Relaxed structures from a DFT study of Co at the (10-12)[1-210] symmetric tilt grain boundary in hcp Ru

They can include metastable forms and reference structures, such as a clean host or a free molecule. Learned potentials proposed many of the starting structures, and made any amorphous part.

A bicrystal and its third vector (CoRu127, net moment 1.4 μB), relaxed in r2SCAN:
128
Lattice="5.4082 6.3328 0 -5.4082 6.3328 0 0 0 25.3396" pbc="T T T"
Ru 0.001 1.256 0
Ru -2.703 3.847 0
Ru 0.002 3.847 0
Ru 2.705 3.846 0
Ru -2.703 7.588 0
Ru 0.001 7.589 0
Ru 2.705 7.589 0
Ru 0 10.18 0
Ru -4.055 5.697 1.309
Ru -1.351 5.697 1.309
Ru 1.353 5.696 1.308
Ru 4.058 5.696 1.308
Ru -1.351 2.963 1.951
Ru 1.353 2.964 1.952
Ru -1.35 9.297 1.952
Ru 1.353 9.296 1.951
Ru 0.001 0.967 2.921
Ru -2.703 7.301 2.922
Ru 0.001 7.3 2.921
Ru 2.705 7.301 2.921
Ru -2.703 4.72 3.443
Ru 0.001 4.721 3.442
Ru 2.705 4.721 3.443
Ru 0.001 11.054 3.442
Ru -1.351 2.733 4.529
Ru 1.353 2.732 4.532
Ru -1.352 9.065 4.532
Ru 1.352 9.066 4.529
Ru -4.055 6.474 5.024
Ru -1.35 6.474 5.024
Ru 1.353 6.475 5.023
Ru 4.057 6.475 5.023
Ru -2.703 4.463 6.072
Ru 0.003 4.461 6.075
Ru 2.705 4.459 6.081
Ru 0 10.794 6.075
Ru 0.001 1.864 6.619
Ru -2.703 8.195 6.623
Ru 0.001 8.196 6.619
Ru 2.705 8.191 6.617
Ru -4.059 6.184 7.664
Ru -1.347 6.184 7.664
Ru 1.351 6.182 7.669
Ru 4.06 6.182 7.669
Ru -1.35 3.591 8.157
Ru 1.352 3.593 8.171
Ru -1.349 9.926 8.171
Ru 1.353 9.924 8.157
Ru 2.705 7.932 9.24
Ru 0.002 1.599 9.253
Ru -2.703 7.935 9.255
Ru 0 7.932 9.253
Ru -2.703 5.362 9.766
Ru 0 5.353 9.779
Ru 2.705 5.351 9.772
Ru 0.002 11.686 9.779
Ru -1.359 3.366 10.725
Ru 1.361 9.699 10.725
Ru 1.38 3.355 10.763
Ru -1.379 9.687 10.763
Ru -4.045 6.983 11.366
Ru -1.36 6.983 11.366
Ru 1.359 6.963 11.366
Ru 4.052 6.963 11.366
Ru -0.014 2.479 12.67
Ru 2.705 5.018 12.667
Ru -2.703 5.074 12.667
Ru 0.004 5.075 12.669
Co -2.703 8.772 12.67
Ru 0.018 8.812 12.67
Ru 2.705 8.809 12.67
Ru -0.001 11.407 12.67
Ru -4.045 6.981 13.973
Ru -1.361 6.981 13.973
Ru 1.359 6.962 13.973
Ru 4.052 6.962 13.973
Ru -1.358 3.367 14.615
Ru 1.381 3.356 14.577
Ru -1.378 9.689 14.577
Ru 1.362 9.7 14.615
Ru -2.703 5.362 15.576
Ru 0.001 5.354 15.562
Ru 2.706 5.352 15.57
Ru 0.002 11.687 15.562
Ru 0.003 1.601 16.085
Ru -2.703 7.936 16.083
Ru 0 7.933 16.085
Ru 2.705 7.932 16.098
Ru -1.351 3.591 17.183
Ru 1.352 3.594 17.169
Ru -1.35 9.926 17.169
Ru 1.352 9.924 17.183
Ru -4.058 6.186 17.676
Ru -1.347 6.186 17.676
Ru 1.351 6.184 17.671
Ru 4.06 6.184 17.671
Ru 0.002 1.864 18.722
Ru -2.703 8.195 18.718
Ru 0.001 8.196 18.722
Ru 2.706 8.192 18.724
Ru -2.703 4.464 19.266
Ru 0.002 4.462 19.263
Ru 2.705 4.46 19.258
Ru 0 10.795 19.263
Ru -4.056 6.472 20.315
Ru -1.35 6.472 20.315
Ru 1.353 6.474 20.316
Ru 4.058 6.474 20.316
Ru -1.35 2.733 20.81
Ru 1.354 2.733 20.807
Ru -1.35 9.066 20.807
Ru 1.354 9.066 20.81
Ru -2.703 4.72 21.898
Ru 0.001 4.721 21.899
Ru 2.705 4.721 21.898
Ru 0.001 11.054 21.899
Ru 0.001 0.968 22.417
Ru -2.703 7.301 22.416
Ru 0.001 7.3 22.417
Ru 2.705 7.301 22.417
Ru -1.351 2.963 23.389
Ru 1.353 2.964 23.387
Ru -1.35 9.297 23.387
Ru 1.353 9.296 23.389
Ru -4.055 5.697 24.031
Ru -1.351 5.697 24.031
Ru 1.353 5.696 24.031
Ru 4.058 5.696 24.031

A bicrystal and its third vector (CoRu63, net moment 1.2 μB), relaxed in r2SCAN:
64
Lattice="5.4082 0 0 2.7041 6.3328 0 0 0.0002 25.2924" pbc="T T T"
Ru 2.706 1.263 0
Ru 5.41 1.26 0.001
Ru 2.705 3.851 0
Ru 5.41 3.851 0
Ru 4.057 5.703 1.308
Ru 6.763 5.703 1.308
Ru 1.354 2.97 1.953
Ru 4.058 2.97 1.953
Ru 2.706 0.971 2.923
Ru 5.41 0.971 2.921
Ru 2.706 4.724 3.447
Ru 5.41 4.727 3.446
Ru 1.354 2.736 4.531
Ru 4.057 2.736 4.531
Ru 1.355 0.147 5.025
Ru 4.056 0.148 5.025
Ru 2.706 4.468 6.077
Ru 5.41 4.462 6.08
Ru 2.706 1.867 6.627
Ru 5.41 1.868 6.618
Ru 4.062 6.187 7.665
Ru 6.757 6.187 7.665
Ru 4.057 3.598 8.168
Ru 6.762 3.598 8.168
Ru 5.41 1.595 9.249
Ru 2.706 1.607 9.251
Ru 2.706 5.348 9.764
Ru 5.41 5.369 9.791
Ru 4.093 3.365 10.749
Ru 6.726 3.365 10.749
Ru 1.334 0.652 11.349
Ru 4.077 0.652 11.349
Co 5.41 2.445 12.646
Ru 2.706 2.471 12.647
Ru 5.41 5.045 12.646
Ru 2.706 5.059 12.647
Ru 1.334 0.653 13.945
Ru 4.077 0.652 13.945
Ru 4.093 3.366 14.544
Ru 6.726 3.366 14.544
Ru 2.706 5.348 15.529
Ru 5.41 5.369 15.503
Ru 2.706 1.607 16.042
Ru 5.41 1.596 16.044
Ru 4.057 3.598 17.125
Ru 6.762 3.598 17.125
Ru 4.062 6.188 17.628
Ru 6.757 6.188 17.628
Ru 2.706 1.867 18.667
Ru 5.41 1.867 18.675
Ru 2.706 4.467 19.216
Ru 5.41 4.462 19.213
Ru 1.355 0.148 20.269
Ru 4.056 0.148 20.269
Ru 1.354 2.737 20.763
Ru 4.057 2.737 20.763
Ru 2.706 4.724 21.847
Ru 5.41 4.727 21.847
Ru 2.706 0.971 22.37
Ru 5.41 0.971 22.372
Ru 1.353 2.97 23.34
Ru 4.058 2.97 23.341
Ru 4.057 5.703 23.985
Ru 6.763 5.703 23.985

A bicrystal and its third vector (CoRu31, net moment 1.7 μB), relaxed in r2SCAN:
32
Lattice="2.7041 0 0 0 6.3328 0 0 0.0001 25.1916" pbc="T T T"
Ru 0 1.262 0.001
Ru 0 3.85 0.001
Ru 1.352 5.703 1.308
Ru 1.352 2.97 1.953
Ru 0 0.97 2.924
Ru 0 4.724 3.449
Ru 1.352 2.737 4.53
Ru 1.352 0.149 5.024
Ru 0 4.463 6.082
Ru 0 1.867 6.624
Ru 1.352 6.186 7.663
Ru 1.352 3.598 8.174
Ru 0 1.599 9.247
Ru 0 5.357 9.781
Ru 1.352 3.365 10.762
Ru 1.352 0.674 11.315
Co 0 2.432 12.597
Ru 0 5.021 12.597
Ru 1.352 0.674 13.878
Ru 1.352 3.365 14.431
Ru 0 5.357 15.412
Ru 0 1.599 15.946
Ru 1.352 3.599 17.019
Ru 1.352 6.187 17.53
Ru 0 1.867 18.569
Ru 0 4.463 19.111
Ru 1.352 0.149 20.169
Ru 1.352 2.737 20.663
Ru 0 4.724 21.744
Ru 0 0.97 22.269
Ru 1.352 2.97 23.24
Ru 1.352 5.704 23.885
